Relaxed structures: P4/mbm Nb3B2(100) on P21/c La2SiO5(100)

5 cells of Nb3B2(100) on 2 of La2SiO5(100), with [01-1] along [001]; the film is strained by +4.6% and −1.3% in the plane and −0.4% along its normal. The learned potential PET-MAD placed the film on the substrate, for up to three pairs of terminations. DFT then relaxed up to 6 Å on each side of the interface, with the rest of the substrate held and the rest of the film rigid, and the same atoms of each slab alone.

The interface (40 B, 48 La, 60 Nb, 120 O and 24 Si atoms), relaxed in r2SCAN+rVV10:
292
Lattice="7.0117 0 0 0 15.003 0 0 0 51.2" pbc="T T F"
O 5.381 4.184 6.844
O 1.875 7.061 6.842
O 5.381 11.686 6.844
O 1.875 14.562 6.842
O 6.694 1.685 6.895
O 3.188 2.057 6.885
La 3.077 4.416 6.863
La 6.583 6.833 6.862
O 6.694 9.187 6.895
O 3.188 9.559 6.885
La 3.077 11.918 6.863
La 6.583 14.335 6.862
Si 2.995 0.573 7.474
Si 6.502 3.172 7.479
O 0.812 4.177 7.511
O 4.316 7.069 7.511
Si 2.995 8.075 7.474
Si 6.502 10.673 7.479
O 0.812 11.678 7.511
O 4.316 14.571 7.511
O 2.751 0.82 9.117
O 6.256 2.931 9.122
O 3.131 4.634 9.114
O 6.638 6.611 9.114
O 2.751 8.322 9.117
O 6.256 10.433 9.122
O 3.131 12.136 9.114
O 6.638 14.112 9.114
La 0.793 4.695 9.998
La 4.298 6.557 9.996
La 0.793 12.196 9.998
La 4.298 14.059 9.996
La 0.518 1.007 10.241
La 4.025 2.742 10.244
La 0.518 8.509 10.241
La 4.025 10.243 10.244
O 5.261 0.927 11.126
O 1.755 2.817 11.127
O 5.261 8.428 11.126
O 1.755 10.319 11.127
O 5.526 4.762 11.195
O 2.02 6.491 11.195
O 5.526 12.263 11.195
O 2.02 13.992 11.195
O 0.614 0.531 12.707
O 4.12 3.22 12.707
O 0.614 8.032 12.707
O 4.12 10.722 12.707
Si 5.333 4.335 12.758
Si 1.827 6.917 12.758
Si 5.333 11.837 12.758
Si 1.827 14.418 12.758
O 3.093 0.281 13.336
O 6.598 3.47 13.336
O 3.093 7.782 13.336
O 6.598 10.972 13.336
La 5.428 1.155 13.554
La 1.922 2.596 13.554
La 5.428 8.656 13.554
La 1.922 10.098 13.554
O 1.589 5.646 13.713
O 5.095 5.607 13.713
O 1.589 13.147 13.713
O 5.095 13.108 13.713
O 0.286 1.856 15.344
O 3.792 1.895 15.344
O 0.286 9.357 15.344
O 3.792 9.396 15.344
La 6.964 4.905 15.504
La 3.458 6.347 15.504
La 6.964 12.407 15.504
La 3.458 13.848 15.504
O 2.288 4.032 15.721
O 5.793 7.221 15.721
O 2.288 11.533 15.721
O 5.793 14.722 15.721
Si 0.047 0.585 16.299
Si 3.553 3.166 16.299
Si 0.047 8.086 16.299
Si 3.553 10.668 16.299
O 4.766 4.281 16.35
O 1.26 6.971 16.35
O 4.766 11.783 16.35
O 1.26 14.472 16.35
O 6.862 0.994 17.876
O 3.356 2.757 17.876
O 0.116 4.699 17.931
O 3.622 6.553 17.931
O 6.862 8.495 17.876
O 3.356 10.259 17.876
O 0.116 12.201 17.931
O 3.622 14.055 17.931
La 4.862 4.686 18.824
La 1.357 6.566 18.824
La 4.862 12.187 18.824
La 1.357 14.068 18.824
La 4.567 0.935 19.027
La 1.062 2.816 19.027
La 4.567 8.437 19.027
La 1.062 10.317 19.027
O 2.303 0.948 19.92
O 5.808 2.802 19.92
O 2.303 8.45 19.92
O 5.808 10.304 19.92
O 2.568 4.744 19.975
O 6.074 6.508 19.975
O 2.568 12.246 19.975
O 6.074 14.009 19.975
O 4.664 0.531 21.501
O 1.158 3.22 21.501
O 4.664 8.032 21.501
O 1.158 10.722 21.501
Si 2.371 4.335 21.552
Si 5.877 6.917 21.552
Si 2.371 11.837 21.552
Si 5.877 14.418 21.552
O 0.131 0.281 22.13
O 3.637 3.47 22.13
O 0.131 7.782 22.13
O 3.637 10.972 22.13
La 2.466 1.155 22.348
La 5.972 2.596 22.348
La 2.466 8.656 22.348
La 5.972 10.098 22.348
O 2.132 5.607 22.507
O 5.638 5.646 22.507
O 2.132 13.108 22.507
O 5.638 13.147 22.507
O 0.83 1.895 24.138
O 4.335 1.856 24.138
O 0.83 9.396 24.138
O 4.335 9.357 24.138
La 4.002 4.905 24.297
La 0.496 6.347 24.297
La 4.002 12.407 24.297
La 0.496 13.848 24.297
O 6.337 4.032 24.515
O 2.831 7.221 24.515
O 6.337 11.533 24.515
O 2.831 14.722 24.515
Si 4.097 0.585 25.093
Si 0.591 3.166 25.093
O 1.804 4.281 25.144
O 5.31 6.971 25.144
Si 4.097 8.086 25.093
Si 0.591 10.668 25.093
O 1.804 11.783 25.144
O 5.31 14.472 25.144
O 3.915 1.016 26.68
O 0.382 2.79 26.676
O 0.713 6.541 26.721
O 3.916 8.444 26.678
O 0.392 10.246 26.663
O 0.595 14.091 26.675
O 4.201 4.644 26.762
O 4.154 12.287 26.754
La 1.947 4.678 27.624
La 5.453 6.503 27.624
La 1.793 12.196 27.595
La 5.362 14.133 27.642
La 5.156 10.353 27.742
La 1.623 0.97 27.797
La 1.643 8.418 27.788
La 5.132 2.818 28.011
O 2.947 10.288 28.431
O 6.359 8.392 28.615
O 6.534 0.969 28.787
O 2.777 2.845 28.818
O 6.799 4.745 28.894
O 6.556 12.53 28.913
O 2.46 13.977 28.896
O 3.408 6.378 29.128
O 1.829 8.027 30.237
O 0.766 10.653 30.221
O 5.29 10.735 30.245
O 4.447 14.709 30.186
O 5.066 3.541 30.296
Si 6.583 11.742 30.357
Si 2.976 14.113 30.449
Si 6.402 4.461 30.473
Si 3.124 7.075 30.591
La 2.991 10.316 30.758
La 6.633 8.54 30.961
La 6.452 0.174 31.053
O 4.218 8.192 31.145
O 1.932 0.156 31.164
O 0.512 3.514 31.21
O 6.165 5.916 31.186
O 2.977 12.666 31.192
La 2.954 3.588 31.316
O 6.746 12.757 31.616
O 2.921 5.98 31.764
Nb 1.823 0.181 33.296
Nb 0.24 3.089 33.303
Nb 5.875 5.968 33.277
Nb 3.09 12.193 33.296
Nb 4.343 8.964 33.355
B 2.372 2.327 33.834
B 6.453 8.166 33.805
B 5.042 11.178 33.789
Nb 0.303 12.577 33.819
B 0.866 5.234 33.916
B 3.778 14.309 33.886
Nb 3.133 6.393 33.978
Nb 6.072 0.57 34.23
Nb 4.648 3.46 34.249
Nb 1.804 9.569 34.199
B 1.195 1.688 35.024
B 5.302 7.585 35.009
B 3.935 10.646 35.027
B 2.551 13.659 35.024
B 6.737 4.615 35.068
Nb 2.146 4.046 35.425
Nb 0.706 7.029 35.402
Nb 6.331 10.023 35.371
Nb 4.964 13.032 35.404
Nb 3.551 1.04 35.474
Nb 3.458 8.501 36.238
Nb 2.063 11.515 36.224
Nb 0.685 14.507 36.233
Nb 6.295 2.505 36.27
Nb 4.873 5.503 36.264
B 5.454 0.186 36.717
B 4.044 3.208 36.723
B 2.634 6.207 36.671
B 1.214 9.198 36.692
B 6.847 12.192 36.681
Nb 1.815 2.007 37.39
Nb 0.419 5.014 37.391
Nb 6.009 8.003 37.374
Nb 4.623 11 37.362
Nb 3.224 13.998 37.38
B 6.629 0.803 38.002
B 5.221 3.821 38.012
B 3.804 6.817 37.986
B 2.412 9.827 37.983
B 1.008 12.817 37.98
Nb 4.335 1.482 38.464
Nb 2.932 4.483 38.464
Nb 1.53 7.483 38.464
Nb 0.128 10.484 38.464
Nb 5.737 13.485 38.464
Nb 0.127 2.979 39.344
Nb 5.736 5.98 39.344
Nb 4.334 8.98 39.344
Nb 2.932 11.981 39.344
Nb 1.529 14.981 39.344
B 2.419 2.311 39.789
B 1.016 5.311 39.789
B 6.626 8.312 39.789
B 5.223 11.313 39.789
B 3.821 14.313 39.789
Nb 6.029 0.501 40.43
Nb 4.627 3.502 40.43
Nb 3.224 6.502 40.43
Nb 1.822 9.503 40.43
Nb 0.42 12.504 40.43
B 1.242 1.701 41.101
B 6.851 4.702 41.101
B 5.449 7.703 41.101
B 4.047 10.703 41.101
B 2.644 13.704 41.101
Nb 3.514 1.03 41.541
Nb 2.112 4.03 41.541
Nb 0.709 7.031 41.541
Nb 6.319 10.032 41.541
Nb 4.916 13.032 41.541
Nb 6.323 2.512 42.387
Nb 4.92 5.513 42.387
Nb 3.518 8.514 42.387
Nb 2.116 11.514 42.387
Nb 0.713 14.515 42.387
B 5.362 0.14 42.778
B 3.96 3.141 42.778
B 2.558 6.141 42.778
B 1.155 9.142 42.778
B 6.765 12.143 42.778
Nb 1.817 2.017 43.632
Nb 0.415 5.018 43.632
Nb 6.024 8.019 43.632
Nb 4.622 11.019 43.632
Nb 3.22 14.02 43.632
B 6.514 0.728 43.968
B 5.112 3.729 43.968
B 3.71 6.729 43.968
B 2.307 9.73 43.968
B 0.905 12.73 43.968
Nb 4.46 1.554 44.443
Nb 3.058 4.555 44.443
Nb 1.656 7.555 44.443
Nb 0.253 10.556 44.443
Nb 5.863 13.557 44.443

The strained slab of P4/mbm Nb3B2(100) alone (40 B and 60 Nb atoms), relaxed in r2SCAN+rVV10:
100
Lattice="7.0117 0 0 0 15.003 0 0 0 25.6" pbc="T T F"
Nb 1.668 0.034 7.259
Nb 0.266 3.034 7.259
Nb 5.875 6.035 7.259
Nb 4.473 9.036 7.259
Nb 3.071 12.036 7.259
B 2.304 2.216 7.738
B 0.901 5.217 7.738
B 6.511 8.217 7.738
B 5.108 11.218 7.738
B 3.706 14.219 7.738
Nb 6.004 0.482 8.06
Nb 4.601 3.483 8.06
Nb 3.199 6.484 8.06
Nb 1.797 9.485 8.06
Nb 0.394 12.485 8.06
B 1.152 1.599 8.923
B 6.762 4.599 8.923
B 5.359 7.6 8.923
B 3.957 10.601 8.923
B 2.555 13.601 8.923
Nb 3.583 1.027 9.311
Nb 2.181 4.027 9.311
Nb 0.779 7.028 9.311
Nb 6.388 10.029 9.311
Nb 4.986 13.029 9.311
Nb 6.336 2.503 10.155
Nb 4.934 5.503 10.155
Nb 3.532 8.504 10.155
Nb 2.129 11.505 10.155
Nb 0.727 14.505 10.155
B 5.497 0.199 10.584
B 4.095 3.199 10.584
B 2.692 6.2 10.584
B 1.29 9.2 10.584
B 6.899 12.201 10.584
Nb 1.866 1.997 11.267
Nb 0.464 4.998 11.267
Nb 6.073 7.998 11.267
Nb 4.671 10.999 11.267
Nb 3.268 14 11.267
B 6.668 0.808 11.898
B 5.266 3.809 11.898
B 3.863 6.809 11.898
B 2.461 9.81 11.898
B 1.059 12.81 11.898
Nb 4.381 1.476 12.362
Nb 2.979 4.477 12.362
Nb 1.576 7.477 12.362
Nb 0.174 10.478 12.362
Nb 5.783 13.479 12.362
Nb 0.173 2.973 13.242
Nb 5.783 5.973 13.242
Nb 4.38 8.974 13.242
Nb 2.978 11.975 13.242
Nb 1.576 14.975 13.242
B 2.465 2.305 13.687
B 1.063 5.305 13.687
B 6.672 8.306 13.687
B 5.27 11.306 13.687
B 3.867 14.307 13.687
Nb 6.075 0.495 14.329
Nb 4.673 3.496 14.329
Nb 3.271 6.496 14.329
Nb 1.869 9.497 14.329
Nb 0.466 12.498 14.329
B 1.288 1.695 14.999
B 6.898 4.696 14.999
B 5.495 7.697 14.999
B 4.093 10.697 14.999
B 2.691 13.698 14.999
Nb 3.56 1.024 15.44
Nb 2.158 4.024 15.44
Nb 0.756 7.025 15.44
Nb 6.365 10.026 15.44
Nb 4.963 13.026 15.44
Nb 6.369 2.506 16.285
Nb 4.967 5.507 16.285
Nb 3.565 8.508 16.285
Nb 2.162 11.508 16.285
Nb 0.76 14.509 16.285
B 5.409 0.134 16.676
B 4.006 3.135 16.676
B 2.604 6.135 16.676
B 1.202 9.136 16.676
B 6.811 12.136 16.676
Nb 1.864 2.011 17.531
Nb 0.462 5.012 17.531
Nb 6.071 8.012 17.531
Nb 4.669 11.013 17.531
Nb 3.266 14.014 17.531
B 6.561 0.722 17.866
B 5.158 3.723 17.866
B 3.756 6.723 17.866
B 2.354 9.724 17.866
B 0.951 12.724 17.866
Nb 4.507 1.548 18.341
Nb 3.104 4.549 18.341
Nb 1.702 7.549 18.341
Nb 0.3 10.55 18.341
Nb 5.909 13.55 18.341

The interface (40 B, 48 La, 60 Nb, 120 O and 24 Si atoms), relaxed in r2SCAN+rVV10:
292
Lattice="7.0117 0 0 0 15.003 0 0 0 51.2" pbc="T T F"
O 5.381 4.184 6.712
La 3.077 4.416 6.731
La 6.583 6.833 6.729
O 1.875 7.061 6.71
O 5.381 11.686 6.712
La 3.077 11.918 6.731
La 6.583 14.335 6.729
O 1.875 14.562 6.71
O 6.694 1.685 6.762
O 3.188 2.057 6.752
O 6.694 9.187 6.762
O 3.188 9.559 6.752
Si 2.995 0.573 7.342
Si 6.502 3.172 7.347
Si 2.995 8.075 7.342
Si 6.502 10.673 7.347
O 0.812 4.177 7.379
O 4.316 7.069 7.379
O 0.812 11.678 7.379
O 4.316 14.571 7.379
O 2.751 0.82 8.985
O 6.256 2.931 8.99
O 3.131 4.634 8.982
O 6.638 6.611 8.981
O 2.751 8.322 8.985
O 6.256 10.433 8.99
O 3.131 12.136 8.982
O 6.638 14.112 8.981
La 0.793 4.695 9.865
La 4.298 6.557 9.864
La 0.793 12.196 9.865
La 4.298 14.059 9.864
La 0.518 1.007 10.108
La 4.025 2.742 10.112
La 0.518 8.509 10.108
La 4.025 10.243 10.112
O 5.261 0.927 10.993
O 1.755 2.817 10.995
O 5.261 8.428 10.993
O 1.755 10.319 10.995
O 5.526 4.762 11.062
O 2.02 6.491 11.062
O 5.526 12.263 11.062
O 2.02 13.992 11.062
O 0.614 0.531 12.575
O 4.12 3.22 12.575
Si 5.333 4.335 12.626
Si 1.827 6.917 12.626
O 0.614 8.032 12.575
O 4.12 10.722 12.575
Si 5.333 11.837 12.626
Si 1.827 14.418 12.626
O 3.093 0.281 13.204
O 6.598 3.47 13.204
O 3.093 7.782 13.204
O 6.598 10.972 13.204
La 5.428 1.155 13.421
La 1.922 2.596 13.421
La 5.428 8.656 13.421
La 1.922 10.098 13.421
O 1.589 5.646 13.581
O 5.095 5.607 13.581
O 1.589 13.147 13.581
O 5.095 13.108 13.581
O 0.286 1.856 15.212
O 3.792 1.895 15.212
O 0.286 9.357 15.212
O 3.792 9.396 15.212
La 6.964 4.905 15.371
La 3.458 6.347 15.371
La 6.964 12.407 15.371
La 3.458 13.848 15.371
O 2.288 4.032 15.589
O 5.793 7.221 15.589
O 2.288 11.533 15.589
O 5.793 14.722 15.589
Si 0.047 0.585 16.167
Si 3.553 3.166 16.167
O 4.766 4.281 16.218
O 1.26 6.971 16.218
Si 0.047 8.086 16.167
Si 3.553 10.668 16.167
O 4.766 11.783 16.218
O 1.26 14.472 16.218
O 6.862 0.994 17.743
O 3.356 2.757 17.743
O 6.862 8.495 17.743
O 3.356 10.259 17.743
O 0.116 4.699 17.799
O 3.622 6.553 17.799
O 0.116 12.201 17.799
O 3.622 14.055 17.799
La 4.862 4.686 18.692
La 1.357 6.566 18.692
La 4.862 12.187 18.692
La 1.357 14.068 18.692
La 4.567 0.935 18.895
La 1.062 2.816 18.895
La 4.567 8.437 18.895
La 1.062 10.317 18.895
O 2.303 0.948 19.787
O 5.808 2.802 19.787
O 2.568 4.744 19.843
O 6.074 6.508 19.843
O 2.303 8.45 19.787
O 5.808 10.304 19.787
O 2.568 12.246 19.843
O 6.074 14.009 19.843
O 4.664 0.531 21.369
O 1.158 3.22 21.369
Si 2.371 4.335 21.42
Si 5.877 6.917 21.42
O 4.664 8.032 21.369
O 1.158 10.722 21.369
Si 2.371 11.837 21.42
Si 5.877 14.418 21.42
O 0.131 0.281 21.998
O 3.637 3.47 21.998
O 0.131 7.782 21.998
O 3.637 10.972 21.998
La 2.466 1.155 22.215
La 5.972 2.596 22.215
La 2.466 8.656 22.215
La 5.972 10.098 22.215
O 2.132 5.607 22.375
O 5.638 5.646 22.375
O 2.132 13.108 22.375
O 5.638 13.147 22.375
O 0.83 1.895 24.006
O 4.335 1.856 24.006
O 0.83 9.396 24.006
O 4.335 9.357 24.006
La 4.002 4.905 24.165
La 0.496 6.347 24.165
La 4.002 12.407 24.165
La 0.496 13.848 24.165
O 6.337 4.032 24.383
O 2.831 7.221 24.383
O 6.337 11.533 24.383
O 2.831 14.722 24.383
Si 4.097 0.585 24.96
Si 0.591 3.166 24.96
O 1.804 4.281 25.012
O 5.31 6.971 25.012
Si 4.097 8.086 24.96
Si 0.591 10.668 24.96
O 1.804 11.783 25.012
O 5.31 14.472 25.012
O 3.893 0.963 26.531
O 0.416 2.693 26.505
O 0.379 10.293 26.544
O 4.15 4.782 26.606
O 0.622 6.642 26.57
O 3.903 8.498 26.555
O 0.671 14.071 26.609
O 4.191 12.197 26.657
La 1.85 4.725 27.419
La 5.447 6.56 27.526
La 1.929 12.249 27.505
La 5.438 14.064 27.523
La 5.135 2.792 27.572
La 1.628 0.93 27.727
La 1.617 8.516 27.708
La 5.088 10.323 27.823
O 6.589 4.577 28.322
O 2.87 2.835 28.433
O 6.364 0.943 28.625
O 6.445 8.489 28.623
O 2.742 10.424 28.666
O 2.558 6.522 28.83
O 6.741 12.201 28.765
O 3.289 14.248 28.775
Si 6.404 4.424 29.967
O 5.223 3.277 30.083
O 1.748 0.649 30.246
O 5.142 10.846 30.232
Si 6.407 11.884 30.338
O 6 5.922 30.355
Si 2.807 6.904 30.399
O 3.862 8.127 30.358
Si 3.018 14.582 30.379
O 0.696 3.636 30.522
La 2.933 2.973 30.707
La 6.056 8.145 30.946
La 6.592 1.215 31.035
O 4.139 0.62 31.083
O 1.486 7.605 31.119
O 0.521 10.97 31.13
O 2.83 13.176 31.111
O 6.131 13.316 31.077
O 3.137 5.522 31.207
La 2.972 10.822 31.226
Nb 5.774 13.385 33.084
Nb 4.11 1.233 33.212
Nb 3.012 4.902 33.169
Nb 1.545 7.474 33.196
Nb 0.102 10.718 33.207
B 6.399 2.566 33.931
B 3.597 8.672 34.002
B 2.203 11.555 34.028
B 0.717 14.602 33.997
B 5.023 5.642 34.08
Nb 1.719 2.075 34.281
Nb 0.349 5.09 34.316
Nb 5.962 8.094 34.346
Nb 3.112 13.982 34.316
Nb 4.562 11.052 34.372
Nb 5.875 0.496 35.117
Nb 4.52 3.469 35.121
Nb 3.133 6.532 35.227
Nb 1.72 9.503 35.184
Nb 0.318 12.506 35.194
B 3.623 1.19 35.588
B 2.248 4.215 35.564
B 0.852 7.21 35.591
B 6.467 10.212 35.602
B 5.037 13.194 35.581
Nb 1.451 0.029 36.226
Nb 0.054 3.034 36.225
Nb 5.695 6.038 36.272
Nb 4.282 9.033 36.278
Nb 2.866 12.038 36.275
B 4.839 1.815 36.903
B 3.45 4.796 36.921
B 2.035 7.835 36.947
B 0.637 10.816 36.943
B 6.234 13.828 36.922
Nb 2.546 2.486 37.368
Nb 1.164 5.482 37.391
Nb 6.77 8.492 37.394
Nb 5.361 11.497 37.395
Nb 3.951 14.489 37.383
Nb 6.748 0.988 38.223
Nb 5.354 3.979 38.234
Nb 2.549 9.989 38.247
Nb 1.146 12.99 38.245
Nb 3.954 6.984 38.25
B 2.031 0.306 38.7
B 0.628 3.307 38.7
B 6.238 6.307 38.7
B 4.835 9.308 38.7
B 3.433 12.309 38.7
Nb 4.247 1.51 39.356
Nb 2.845 4.51 39.356
Nb 1.442 7.511 39.356
Nb 0.04 10.511 39.356
Nb 5.649 13.512 39.356
B 6.457 2.699 39.972
B 5.054 5.7 39.972
B 3.652 8.7 39.972
B 2.249 11.701 39.972
B 0.847 14.702 39.972
Nb 1.762 2.047 40.456
Nb 0.36 5.047 40.456
Nb 5.969 8.048 40.456
Nb 4.567 11.049 40.456
Nb 3.165 14.049 40.456
Nb 5.93 0.522 41.309
Nb 4.528 3.523 41.309
Nb 3.125 6.524 41.309
Nb 1.723 9.524 41.309
Nb 0.321 12.525 41.309
B 3.663 1.205 41.815
B 2.26 4.206 41.815
B 0.858 7.206 41.815
B 6.467 10.207 41.815
B 5.065 13.207 41.815
Nb 1.448 0.015 42.372
Nb 0.046 3.016 42.372
Nb 5.655 6.016 42.372
Nb 4.253 9.017 42.372
Nb 2.85 12.018 42.372
B 4.876 1.837 43.055
B 3.474 4.838 43.055
B 2.072 7.838 43.055
B 0.669 10.839 43.055
B 6.279 13.84 43.055
Nb 2.586 2.487 43.584
Nb 1.183 5.488 43.584
Nb 6.793 8.489 43.584
Nb 5.39 11.489 43.584
Nb 3.988 14.49 43.584
Nb 6.86 1.085 44.327
Nb 5.457 4.085 44.327
Nb 4.055 7.086 44.327
Nb 2.653 10.087 44.327
Nb 1.25 13.087 44.327
B 1.989 0.328 44.544
B 0.587 3.329 44.544
B 6.196 6.329 44.544
B 4.793 9.33 44.544
B 3.391 12.33 44.544

The strained slab of P4/mbm Nb3B2(100) alone (40 B and 60 Nb atoms), relaxed in r2SCAN+rVV10:
100
Lattice="7.0117 0 0 0 15.003 0 0 0 25.6" pbc="T T F"
Nb 4.436 1.506 7.15
Nb 3.034 4.506 7.15
Nb 1.631 7.507 7.15
Nb 0.229 10.507 7.15
Nb 5.838 13.508 7.15
B 6.431 2.597 7.933
B 5.029 5.598 7.933
B 3.627 8.598 7.933
B 2.224 11.599 7.933
B 0.822 14.6 7.933
Nb 1.764 2.054 8.198
Nb 0.361 5.055 8.198
Nb 5.971 8.055 8.198
Nb 4.568 11.056 8.198
Nb 3.166 14.057 8.198
Nb 5.962 0.485 9.071
Nb 4.56 3.486 9.071
Nb 3.158 6.486 9.071
Nb 1.755 9.487 9.071
Nb 0.353 12.487 9.071
B 3.685 1.191 9.459
B 2.282 4.192 9.459
B 0.88 7.193 9.459
B 6.489 10.193 9.459
B 5.087 13.194 9.459
Nb 1.523 0.034 10.153
Nb 0.121 3.035 10.153
Nb 5.73 6.035 10.153
Nb 4.328 9.036 10.153
Nb 2.926 12.036 10.153
B 4.89 1.803 10.832
B 3.487 4.804 10.832
B 2.085 7.804 10.832
B 0.683 10.805 10.832
B 6.292 13.805 10.832
Nb 2.609 2.482 11.271
Nb 1.207 5.483 11.271
Nb 6.816 8.483 11.271
Nb 5.414 11.484 11.271
Nb 4.011 14.485 11.271
Nb 6.801 0.978 12.135
Nb 5.399 3.978 12.135
Nb 3.997 6.979 12.135
Nb 2.594 9.979 12.135
Nb 1.192 12.98 12.135
B 2.078 0.298 12.594
B 0.676 3.299 12.594
B 6.285 6.3 12.594
B 4.883 9.3 12.594
B 3.481 12.301 12.594
Nb 4.295 1.502 13.25
Nb 2.893 4.503 13.25
Nb 1.49 7.503 13.25
Nb 0.088 10.504 13.25
Nb 5.697 13.504 13.25
B 6.504 2.692 13.866
B 5.102 5.692 13.866
B 3.699 8.693 13.866
B 2.297 11.693 13.866
B 0.895 14.694 13.866
Nb 1.81 2.039 14.35
Nb 0.407 5.04 14.35
Nb 6.017 8.04 14.35
Nb 4.615 11.041 14.35
Nb 3.212 14.041 14.35
Nb 5.978 0.514 15.203
Nb 4.575 3.515 15.203
Nb 3.173 6.516 15.203
Nb 1.771 9.516 15.203
Nb 0.368 12.517 15.203
B 3.71 1.197 15.709
B 2.308 4.198 15.709
B 0.906 7.199 15.709
B 6.515 10.199 15.709
B 5.113 13.2 15.709
Nb 1.496 0.007 16.266
Nb 0.093 3.008 16.266
Nb 5.703 6.009 16.266
Nb 4.3 9.009 16.266
Nb 2.898 12.01 16.266
B 4.924 1.829 16.949
B 3.522 4.83 16.949
B 2.119 7.83 16.949
B 0.717 10.831 16.949
B 6.326 13.832 16.949
Nb 2.633 2.479 17.478
Nb 1.231 5.48 17.478
Nb 6.84 8.481 17.478
Nb 5.438 11.481 17.478
Nb 4.036 14.482 17.478
Nb 6.907 1.077 18.221
Nb 5.505 4.078 18.221
Nb 4.103 7.078 18.221
Nb 2.7 10.079 18.221
Nb 1.298 13.079 18.221
B 2.036 0.32 18.438
B 0.634 3.321 18.438
B 6.243 6.321 18.438
B 4.841 9.322 18.438
B 3.439 12.322 18.438
